Relaxed crystal structures

BeAl2SiN4 (I-42m), relaxed in r2SCAN:
{"group": "I-42m", "cell": {"a": 4.221, "c": 8.444}, "sites": [["Be", "2a", 0, 0, 0], ["Al", "4d", 0, 0.5, 0.25], ["Si", "2b", 0, 0, 0.5], ["N", "8i", 0.2432, 0.2432, 0.3829]]}

BeAl2SiN4 (Pc), relaxed in r2SCAN:
{"group": "Pn", "cell": {"a": 5.985, "b": 5.181, "c": 4.823, "beta": 90.06}, "sites": [["Al", "2a", 0.25, 0.3386, 0], ["Be", "2a", 0.7504, 0.3277, 0.0042], ["Al", "2a", 0.5014, 0.8378, 0.0002], ["Si", "2a", 0.0008, 0.8289, 0.0042], ["N", "2a", 0.2629, 0.3383, 0.3923], ["N", "2a", 0.7388, 0.3221, 0.3742], ["N", "2a", 0.4938, 0.8487, 0.3932], ["N", "2a", 0.0087, 0.8219, 0.367]]}

Cu2HgSiSe3S (Cm), relaxed in r2SCAN:
{"group": "Cm", "cell": {"a": 8.027, "b": 8.046, "c": 6.661, "beta": 126.51}, "sites": [["Cu", "4b", 0, 0.2354, 0], ["Hg", "2a", 0.5, 0, 0.4883], ["Si", "2a", 1.0004, 0, 0.4773], ["Se", "2a", 0.6435, 0, 0.2126], ["Se", "4b", 0.1291, 0.2204, 0.7513], ["S", "2a", 0.0907, 0, 0.231]]}

MgGa2SiN4 (I-42m), relaxed in r2SCAN:
{"group": "I-42m", "cell": {"a": 4.541, "c": 8.502}, "sites": [["Mg", "2a", 0, 0, 0], ["Ga", "4d", 0, 0.5, 0.25], ["Si", "2b", 0, 0, 0.5], ["N", "8i", 0.2212, 0.2212, 0.3796]]}

MgGa2SiN4 (Pmn21), relaxed in r2SCAN:
{"group": "Pmn2_1", "cell": {"a": 6.405, "b": 5.389, "c": 5.094}, "sites": [["Ga", "4b", 0.2484, 0.3298, 0], ["Mg", "2a", 0, 0.1599, 0.4925], ["Si", "2a", 0, 0.8214, 0.0014], ["N", "4b", 0.2774, 0.3277, 0.3824], ["N", "2a", 0, 0.1347, 0.9043], ["N", "2a", 0, 0.8037, 0.3439]]}
